Relaxed crystal structures

Hf2TiO6 (P42/mnm), relaxed in r2SCAN:
{"group": "P4_2/mnm", "cell": {"a": 4.756, "c": 9.4}, "sites": [["Hf", "4e", 0, 0, 0.3329], ["Ti", "2a", 0, 0, 0], ["O", "4f", 0.2956, 0.2956, 0], ["O", "8j", 0.3089, 0.3089, 0.3411]]}

Hf2TiO6 (Pbcn), relaxed in r2SCAN:
{"group": "Pbcn", "cell": {"a": 14.437, "b": 5.597, "c": 5.096}, "sites": [["Ti", "4c", 0, 0.1703, 0.25], ["Hf", "8d", 0.1629, 0.3082, 0.7268], ["O", "8d", 0.0867, 0.3848, 0.3916], ["O", "8d", 0.0733, 0.102, 0.9355], ["O", "8d", 0.2591, 0.0987, 0.5506]]}

LuYO2(O2) (Cm), relaxed in r2SCAN:
{"group": "Cm", "cell": {"a": 6.77, "b": 3.65, "c": 6.103, "beta": 96.04}, "sites": [["Lu", "2a", 0, 0, 0], ["Y", "2a", 0.3635, 0, 0.457], ["O", "2a", 0.0346, 0, 0.3693], ["O", "2a", 0.327, 0, 0.0773], ["O", "2a", 0.5872, 0, 0.7842], ["O", "2a", 0.7745, 0, 0.6817]]}
